Relaxed structures: amorphous Sb40Ge13Se47

A learned potential made each cell by melting and quenching, and DFT then relaxed it at 0 K.

A cell of the glass, with its volume free (13 Ge, 40 Sb and 47 Se atoms), relaxed in r2SCAN+rVV10:
100
Lattice="14.3781 0 0 0 14.3781 0 0 0 14.3781" pbc="T T T"
Sb 1.185 1.067 0.227
Sb 5.086 1.845 0.377
Se 8.08 12.944 0.645
Sb 6.846 7.266 0.959
Se 5.165 5.243 1.131
Se 11.727 7.255 1.134
Se 11.011 3.45 1.169
Sb 8.366 3.568 1.386
Sb 5.673 12.267 1.395
Ge 13.541 5.337 1.483
Se 1.467 3.159 1.781
Se 1.146 6.902 1.915
Se 2.306 10.393 1.943
Se 12.822 10.74 1.885
Sb 9.1 10.715 2.413
Ge 0.679 12.245 2.387
Se 12.151 14.182 2.353
Se 5.452 8.618 2.726
Sb 5.595 0.404 2.912
Sb 8.625 6.048 2.995
Ge 12.193 8.622 2.999
Se 2.946 14.325 2.989
Se 8.518 1.606 3.169
Ge 11.299 12.103 3.207
Sb 4.495 6.316 3.47
Sb 11.049 1.65 3.814
Ge 2.08 2.01 3.8
Ge 1.536 9.678 4.062
Se 10.119 8.929 4.235
Se 7.667 11.816 4.283
Ge 14.123 8.028 4.409
Se 6.718 5.507 4.646
Sb 0.056 5.362 4.711
Se 3.832 3.293 4.8
Se 0.772 11.79 4.85
Se 11.858 5.369 4.951
Se 0.178 1.798 5.176
Se 3.1 8.527 5.518
Se 10.098 14.342 5.684
Sb 4.967 10.417 5.787
Sb 11.585 12.218 5.908
Se 6.574 0.301 6.333
Sb 8.958 10.82 6.312
Sb 8.883 3.629 6.377
Sb 3.347 13.972 6.468
Se 13.274 8.95 6.558
Se 6.558 8.652 6.847
Ge 2.919 3.843 7.045
Sb 0.469 14.183 7.064
Ge 12.132 6.486 7.151
Se 9.881 7.446 7.345
Sb 11.031 2.053 7.56
Sb 0.544 5.371 7.551
Se 4.948 5.007 7.842
Ge 7.346 1.996 7.887
Sb 1.132 8.328 7.888
Sb 7.082 12.744 7.967
Ge 3.254 1.628 8.22
Sb 4.262 11.859 8.225
Sb 9.259 5.33 8.726
Se 11.708 4.392 8.852
Se 0.693 11.805 9.034
Se 0.97 1.453 9.103
Se 9.192 1.045 9.225
Sb 12.481 11.211 9.303
Se 3.848 8.087 9.431
Sb 6.348 9.446 9.362
Sb 5.395 2.29 9.795
Se 9.143 10.473 9.829
Ge 3.987 5.744 9.919
Se 1.869 4.873 10.474
Se 0.088 8.295 10.469
Sb 12.229 13.825 10.576
Se 7.254 7.408 10.659
Se 11.148 7.181 10.865
Sb 6.699 14.294 10.859
Sb 0.736 13.529 11.067
Ge 9.264 8.556 11.212
Sb 2.222 9.594 11.239
Sb 8.11 3.532 11.495
Sb 10.942 2.974 11.555
Sb 4.426 12.723 11.614
Se 5.145 5.275 11.912
Sb 12.633 10.282 12.076
Se 5.778 10.68 12.533
Sb 8.273 11.726 12.506
Se 2.624 2.017 12.583
Se 11.363 12.632 12.715
Se 0.492 11.415 12.82
Sb 2.764 4.708 12.955
Sb 11.073 5.532 13.022
Se 13.561 1.88 13.132
Se 8.406 5.492 13.246
Se 2.802 8.016 13.212
Se 14.081 5.515 13.328
Sb 7.575 1.335 13.355
Se 9.225 9.444 13.435
Sb 11.124 1.326 13.975
Sb 0.329 7.96 14.102
Se 4.17 13.73 14.117

A cell of the glass, with its volume free (13 Ge, 40 Sb and 47 Se atoms), relaxed in r2SCAN+rVV10:
100
Lattice="14.3891 0 0 0 14.3891 0 0 0 14.3891" pbc="T T T"
Sb 2.96 3.304 0.203
Se 7.177 8.491 0.223
Sb 6.624 4.78 0.258
Se 4.196 5.607 0.308
Se 13.252 4.004 0.64
Se 10.022 5.923 0.56
Sb 11.723 10.849 0.908
Ge 7.857 1.31 1.263
Se 12.85 0.616 1.397
Sb 12.939 6.484 1.517
Se 1.223 6.519 1.617
Ge 1.394 8.878 1.569
Sb 13.735 12.631 2.004
Se 6.256 2.89 2.064
Ge 4.75 11.168 2.283
Sb 4.476 0.427 2.518
Ge 9.293 6.069 2.812
Se 3.978 8.903 2.773
Se 6.995 11.653 2.792
Se 14.069 9.641 2.872
Sb 7.181 8.624 2.952
Se 6.918 5.954 3.067
Se 8.825 0.399 3.223
Se 3.273 12.58 3.432
Se 9.782 8.296 3.502
Se 10.197 4.206 3.925
Sb 12.74 4.76 3.964
Se 0.701 1.583 4.185
Se 3.127 4.037 4.171
Ge 3.065 1.675 4.46
Sb 6.632 0.069 4.553
Sb 11.267 11.291 4.688
Sb 0.237 13.5 4.971
Se 12.058 13.729 5.234
Sb 3.904 9.251 5.525
Se 6.768 2.569 5.647
Sb 4.782 5.215 5.804
Se 2.78 6.958 5.914
Sb 6.498 11.411 5.873
Se 6.408 8.647 5.974
Se 0.764 10.388 6.003
Sb 12.8 6.439 6.282
Se 3.682 0.526 6.624
Sb 12.76 9.622 6.723
Sb 9.301 11.533 6.834
Se 9.089 14.149 6.888
Sb 0.351 4.352 6.997
Sb 8.521 5.914 7.026
Ge 5.343 2.084 7.452
Se 9.829 8.124 7.557
Sb 12.576 2.508 7.691
Se 0.216 14.071 7.681
Sb 1.967 11.802 7.902
Se 4.17 4.035 8.094
Sb 11.001 4.937 8.103
Se 5.871 12.324 8.267
Ge 1.948 1.255 8.616
Se 3.736 9.716 8.806
Ge 7.696 13.753 8.8
Sb 12.242 11.827 8.898
Sb 2.371 7.39 9.246
Se 5.661 7.16 9.346
Se 14.378 8.512 9.303
Se 6.43 1.358 9.429
Se 0.573 4.954 9.519
Sb 8.369 9.235 9.505
Sb 7.463 5.147 9.671
Se 9.756 3.087 10.032
Se 11.493 14.183 9.99
Sb 0.397 10.92 10.15
Ge 13.427 3.205 10.249
Se 2.443 13.799 10.211
Sb 11.747 6.624 10.591
Sb 10.523 10.62 10.869
Sb 9.28 13.258 10.986
Sb 8.984 7.057 11.301
Sb 4.373 10.337 11.39
Se 6.907 10.96 11.581
Sb 3.713 2.791 11.848
Sb 11.358 4.007 11.81
Se 2.614 6.962 11.816
Se 0.437 2.138 11.941
Sb 5.137 7.553 11.874
Sb 4.05 14.295 12.212
Se 6.251 3.461 12.341
Ge 7.916 1.416 12.413
Se 13.705 13.047 12.434
Sb 13.135 9.952 12.83
Se 12.821 7.37 13.066
Sb 0.678 4.476 13.237
Sb 11.866 0.229 13.478
Sb 1.614 10.037 13.524
Ge 9.587 8.176 13.945
Ge 7.196 11.137 14.139
Se 6.711 14.31 14.118
Se 2.346 0.02 14.242
Se 9.386 2.389 14.233
Ge 0.864 12.526 14.194
Se 10.215 12.691 14.241
Se 4.666 11.332 14.334

A cell of the glass, with its volume free (13 Ge, 40 Sb and 47 Se atoms), relaxed in r2SCAN+rVV10:
100
Lattice="14.4266 0 0 0 14.4266 0 0 0 14.4266" pbc="T T T"
Se 2.31 10.106 0.054
Sb 11.662 3.995 0.222
Sb 6.602 5.736 0.181
Ge 6.519 9.95 0.194
Se 13.429 11.847 0.162
Se 5.12 1.959 0.648
Se 13.776 2.512 0.623
Sb 0.966 6.498 0.737
Se 9.16 6.097 0.783
Se 5.579 11.935 0.929
Sb 7.934 1.796 1.243
Se 12.097 8.566 1.169
Se 8.753 10.018 1.179
Sb 5.144 7.956 1.311
Sb 2.742 1.196 1.39
Se 10.674 2.094 1.89
Se 3.206 4.609 2.364
Sb 5.831 4.058 2.544
Se 9.019 13.202 2.851
Se 2.091 11.753 3.048
Se 12.636 5.293 3.207
Sb 10.615 6.96 3.283
Se 11.641 10.984 3.379
Sb 8.074 9.131 3.594
Sb 5.416 10.498 3.608
Sb 7.21 0.382 3.71
Se 0.384 8.569 3.942
Sb 3.129 14.031 3.862
Se 13.172 14.129 3.946
Sb 3.638 7.167 4.139
Sb 11.133 3.295 4.264
Se 9.115 4.909 4.276
Se 6.012 6.088 4.429
Se 0.392 2.868 4.508
Ge 2.587 3.712 4.524
Sb 9.499 11.45 4.734
Ge 0.778 0.513 4.827
Ge 13.162 11.933 4.983
Se 8.868 1.609 5.335
Se 4.284 2.308 5.262
Sb 1.12 10.707 5.252
Se 6.313 12.155 5.53
Se 11.301 8.124 5.669
Se 4.356 9.108 5.747
Sb 13.776 7.041 5.848
Se 2.66 5.548 6.094
Ge 10.565 13.739 6.333
Ge 5.111 4.519 6.515
Ge 8.931 7.415 6.48
Sb 3.975 12.536 6.641
Se 1.145 14.374 7.12
Sb 10.124 5.069 7.242
Se 12.194 11.887 7.158
Sb 7.952 3.06 7.582
Se 11.721 1.354 7.67
Se 0.059 8.684 7.684
Se 8.817 13.317 8.07
Se 5.459 6.771 8.27
Se 8.907 9.061 8.269
Se 5.153 14.033 8.336
Se 0.09 4.724 8.478
Se 3.163 10.513 8.618
Sb 5.633 9.383 8.706
Sb 13.508 14.099 8.796
Se 4.136 3.479 8.925
Sb 9.44 1.057 9.233
Se 10.92 5.906 9.676
Sb 14.05 7.011 9.678
Sb 3.008 14.358 9.796
Ge 12.865 3.35 10.033
Ge 5.505 5.105 10.047
Ge 9.889 8.009 10.137
Se 7.784 4.415 10.171
Se 2.139 7.085 10.415
Se 0.037 1.534 10.492
Sb 2.157 4.488 10.499
Se 11.658 9.534 10.765
Sb 0.291 11.629 11
Sb 3.141 11.711 10.98
Se 5.014 9.032 11.248
Se 8.139 11.348 11.155
Se 11.185 13.307 11.25
Sb 6.989 0.567 11.61
Se 8.192 7.464 11.765
Sb 4.11 1.227 12.114
Se 13.505 4.798 12.072
Se 4.468 5.065 12.126
Ge 7.078 9.542 12.23
Sb 10.627 2.624 12.285
Sb 10.453 11.101 12.437
Sb 7.791 3.152 12.566
Sb 14.39 13.769 12.988
Ge 0.211 10.204 13.34
Sb 13.416 7.764 13.489
Sb 10.965 0.115 13.571
Sb 3.094 7.773 13.628
Sb 0.973 3.964 13.657
Sb 2.843 13.6 13.793
Sb 8.128 13.82 14.008
Ge 10.049 8.279 14.18

A cell of the glass, with its volume free (13 Ge, 40 Sb and 47 Se atoms), relaxed in r2SCAN+rVV10:
100
Lattice="14.5275 0 0 0 14.5275 0 0 0 14.5275" pbc="T T T"
Se 11.714 2.73 0.059
Sb 4.335 11.249 0.176
Se 3.227 13.604 0.293
Se 10.127 13.785 0.414
Sb 5.419 0.49 0.529
Se 14.096 14.44 0.707
Sb 2.318 6.88 0.814
Se 8.879 5.085 0.859
Sb 0.306 10.163 0.934
Ge 11.889 0.62 1.203
Sb 11.607 10.235 1.16
Se 4.621 7.914 1.48
Se 12.569 6.318 1.711
Se 6.505 13.127 1.911
Sb 2.569 2.77 2.034
Se 8.072 2.062 2.202
Se 9.071 10.446 2.182
Sb 0.309 12.64 2.534
Sb 8.832 14.152 2.728
Ge 10.04 3.729 2.824
Ge 3.762 9.823 2.784
Ge 11.705 8.172 2.926
Se 1.31 8.793 2.892
Sb 1.539 5.225 3.094
Se 12.388 11.943 3.207
Sb 9.061 8.069 3.379
Se 11.591 0.976 3.517
Sb 12.955 3.375 3.53
Sb 4.889 3.067 3.741
Sb 0.722 1.501 3.859
Sb 4.06 5.767 4.418
Se 2.911 14.048 4.585
Se 5.471 9.838 4.668
Se 9.083 4.882 4.87
Sb 13.182 8.08 5.155
Se 6.805 14.459 5.204
Se 0.979 11.116 5.399
Sb 12.922 10.905 5.746
Sb 6.59 7.72 5.797
Sb 8.988 9.398 5.899
Sb 3.89 1.54 5.984
Se 1.516 2.679 6.03
Se 12.812 3.806 6.085
Se 13.546 14.19 6.103
Se 10.098 1.442 6.464
Ge 10.459 3.818 6.465
Sb 1.454 13.355 6.694
Ge 7.772 1.177 6.935
Sb 10.92 7.529 6.907
Se 1.708 7.688 7.008
Ge 7.08 12.536 6.951
Sb 3.443 9.818 7.118
Sb 3.432 5.727 7.236
Se 6.666 3.241 7.343
Se 4.609 12.593 7.29
Sb 12.547 0.582 8.363
Sb 5.293 7.865 8.381
Se 11.158 12.933 8.468
Se 10.173 4.601 8.682
Sb 13.624 10.353 8.818
Se 7.506 14.281 8.812
Se 13.521 6.405 8.974
Ge 11.347 8.989 9.144
Sb 1.127 4.14 9.234
Se 2.916 2.103 9.448
Se 2.357 10.85 9.386
Se 9.285 10.135 9.584
Sb 6.33 2.517 9.844
Sb 8.125 7.799 9.78
Sb 4.079 12.732 9.819
Se 0.103 14.13 9.849
Sb 0.672 8.168 9.969
Ge 9.079 2.942 10.128
Se 5.988 5.072 10.181
Se 6.062 11.265 10.547
Sb 9.901 13.286 10.719
Se 2.462 5.65 10.854
Sb 11.831 7.064 10.947
Ge 13.791 12.021 10.923
Se 10.616 1.297 11.087
Sb 13.62 3.546 11.34
Se 9.343 4.561 11.942
Sb 2.891 1.601 11.97
Sb 0.04 0.995 12.146
Se 6.821 7.904 12.072
Se 13.726 8.344 12.209
Se 11.941 12.583 12.284
Se 1.097 12.243 12.508
Sb 6.808 5.287 12.618
Ge 2.432 4.138 12.699
Se 6.457 14.476 12.701
Ge 6.189 12.077 12.792
Sb 2.123 9.941 13.21
Se 8.407 11.324 13.255
Se 0.21 4.241 13.599
Se 10.375 8.337 13.765
Sb 9.099 2.701 14.164
Se 4.007 5.031 14.218
Ge 11.12 5.937 14.303
Sb 7.99 9.105 14.502

A cell of the glass, with its volume free (13 Ge, 40 Sb and 47 Se atoms), relaxed in r2SCAN+rVV10:
100
Lattice="14.5103 0 0 0 14.5103 0 0 0 14.5103" pbc="T T T"
Se 5.085 7.315 0.314
Sb 12.227 3.436 0.679
Ge 13.677 8.665 0.773
Se 12.395 0.81 0.855
Sb 2.576 7.15 0.94
Se 9.749 3.625 1.339
Se 4.224 11.472 1.285
Ge 3.481 3.301 1.384
Se 7.723 9.98 1.42
Se 12.207 10.389 1.548
Se 4.505 1.166 1.876
Se 1.163 3.249 1.928
Sb 9.625 12.462 1.985
Se 7.329 13.654 2.074
Se 9.988 7.045 2.187
Se 13.867 6.754 2.346
Sb 3.581 9.351 2.747
Se 6.827 4.122 2.758
Sb 4.451 5.186 3.019
Sb 6.124 11.468 2.995
Ge 8.716 8.752 3.195
Se 1.221 10.354 3.427
Sb 2.258 14.035 3.427
Se 10.381 0.167 3.456
Se 12.313 3.733 3.701
Ge 1.635 2.105 3.991
Sb 5.747 1.864 4.119
Sb 11.86 7.061 4.054
Sb 12.395 10.027 4.1
Sb 12.706 13.979 4.329
Se 6.923 7.71 4.417
Se 9.847 10.266 4.682
Sb 8.202 5.446 4.766
Sb 0.849 5.927 4.798
Se 4.499 13.889 4.821
Sb 13.691 2.181 5.125
Sb 3.637 3.467 5.272
Se 2.782 7.488 5.29
Se 9.232 2.399 5.546
Sb 8.169 14.504 5.564
Ge 1.61 9.684 5.723
Se 1.043 13.323 5.797
Se 3.854 10.638 6.102
Se 13.692 6.874 6.533
Se 6.487 4.845 6.664
Se 9.995 6.735 7.009
Sb 7.382 10.345 7.039
Sb 3.251 13.035 7.05
Sb 11.877 14.453 7.275
Se 6.325 1.013 7.389
Ge 7.731 2.907 7.409
Se 9.576 13.361 7.465
Sb 5.355 8.386 7.636
Se 12.748 10.589 7.603
Sb 11.471 2.873 7.721
Sb 0.167 8.816 8.099
Se 2.256 3.307 8.341
Sb 9.542 9.01 8.355
Sb 0.544 1.385 8.627
Sb 0.688 5.162 9.342
Se 2.83 6.747 9.263
Se 1.167 11.724 9.433
Sb 9.86 5.842 9.533
Sb 7.232 7.006 9.524
Sb 6.382 11.658 9.477
Sb 9.252 2.975 9.588
Ge 13.307 11.716 9.609
Se 13.176 2.826 9.745
Se 4.526 9.79 9.703
Se 12.904 7.482 9.806
Se 12.356 13.85 9.866
Se 3.991 1.26 10.539
Sb 5.95 4.67 10.675
Ge 1.689 0.833 10.984
Sb 8.556 10.67 11.107
Ge 3.978 6.339 11.344
Ge 1.628 12.924 11.503
Se 7.185 14.327 11.638
Se 12.485 10.843 11.685
Ge 7.344 8.382 11.77
Ge 13.451 8.631 11.751
Se 0.496 4.753 11.923
Se 1.281 8.781 11.917
Se 3.826 12.141 12.004
Sb 4.799 8.634 12.515
Se 11.295 3.545 12.56
Sb 4.765 0.006 12.669
Sb 12.873 0.436 12.832
Se 8.817 6.934 12.983
Ge 2.472 5.48 13.1
Sb 0.823 1.926 13.255
Sb 7.126 4.948 13.328
Sb 7.607 12.35 13.274
Sb 9.045 2.697 13.495
Se 3.763 3.379 13.539
Se 12.415 7.563 13.573
Sb 14.499 12.609 13.581
Se 9.998 13.028 13.974
Sb 1.524 9.628 14.366
Se 1.844 14.299 14.486

A cell of the glass, with its volume free (13 Ge, 40 Sb and 47 Se atoms), relaxed in r2SCAN+rVV10:
100
Lattice="14.5007 0 0 0 14.5007 0 0 0 14.5007" pbc="T T T"
Se 7.909 4.786 0.126
Sb 8.05 12.944 0.226
Ge 1.948 4.962 0.285
Sb 4.77 7.662 0.297
Se 13.512 11.796 0.259
Se 11.355 6.946 0.36
Se 1.008 2.799 0.63
Se 6.265 9.768 0.776
Sb 9.062 8.097 0.881
Ge 3.168 1.723 0.965
Se 9.968 10.568 1.133
Ge 1.263 7.862 1.155
Sb 10.267 14.487 1.152
Sb 5.189 3.518 1.282
Ge 4.843 11.661 1.652
Sb 9.665 3.925 1.841
Sb 13.604 0.71 2.14
Se 2.474 6.107 2.332
Se 7.013 12.637 2.583
Sb 8.314 1.509 2.719
Sb 12.916 12.417 2.759
Se 2.823 0.219 2.865
Sb 1.243 11.805 2.867
Se 6.173 6.184 3.002
Ge 0.427 9.26 3.055
Sb 13.831 4.575 3.296
Se 12.579 8.919 3.335
Se 12.2 2.508 3.479
Se 9.514 7.788 3.468
Ge 8.479 5.645 3.559
Se 5.82 2.675 3.769
Se 4.175 10.34 3.855
Ge 0.941 1.208 4.045
Sb 6.545 9.154 4.26
Se 1.332 3.51 4.635
Sb 5.157 14.276 4.836
Se 1.252 7.95 4.876
Sb 5.687 4.943 5.294
Se 12.355 5.473 5.304
Sb 9.708 10.927 5.436
Se 11.274 14.325 5.373
Sb 9.342 1.6 5.496
Sb 13.199 7.952 5.672
Sb 1.29 11.891 5.801
Se 8.243 5.051 5.866
Ge 1.487 0.034 6.125
Se 7.201 10.881 6.115
Sb 4.132 11.751 6.092
Se 5.349 7.759 6.166
Se 7.53 14.43 6.428
Se 3.646 1.045 6.561
Se 10.335 8.816 6.822
Sb 13.478 2.943 7.128
Sb 10.267 12.982 7.387
Se 12.646 11.721 7.575
Se 3.32 5.601 7.901
Se 0.255 0.821 8.04
Se 1.213 9.061 8.013
Sb 7.145 8.084 8.068
Sb 6.195 1.636 8.753
Ge 1.424 6.781 8.766
Ge 14.237 4.896 8.896
Sb 11.884 9.633 8.949
Se 7.036 5.665 9.02
Sb 11.809 6.025 9.038
Se 1.537 12.463 9.041
Sb 11.657 1.807 9.1
Se 7.916 11.694 9.46
Se 5.135 13.856 9.478
Sb 2.648 2.519 9.639
Se 5.127 8.912 9.567
Se 10.338 3.944 9.704
Ge 13.707 12.921 9.89
Se 8.258 1.009 10.249
Sb 4.678 6.044 10.162
Sb 1.669 10.077 10.364
Ge 9.859 10.73 10.441
Se 4.991 3.109 10.72
Se 1.892 7.191 11.051
Ge 7.042 13.46 11.111
Se 13.735 10.664 11.155
Sb 2.592 14.483 11.182
Sb 0.979 4.285 11.253
Sb 13.492 2.24 11.382
Se 12.363 7.006 11.38
Se 8.964 8.721 11.434
Sb 6.532 9.608 11.745
Se 10.632 12.286 12.085
Se 0.095 0.08 12.267
Sb 7.895 2.877 12.627
Sb 10.59 5.615 12.723
Se 6.196 7.2 12.656
Sb 10.298 1.313 13.109
Se 3.78 4.737 13.386
Sb 11.654 10.378 13.634
Sb 12.195 3.366 13.722
Sb 4.033 14.374 13.767
Se 0.101 6.338 14.189
Se 2.728 9.191 14.28
Sb 6.516 1.129 14.465
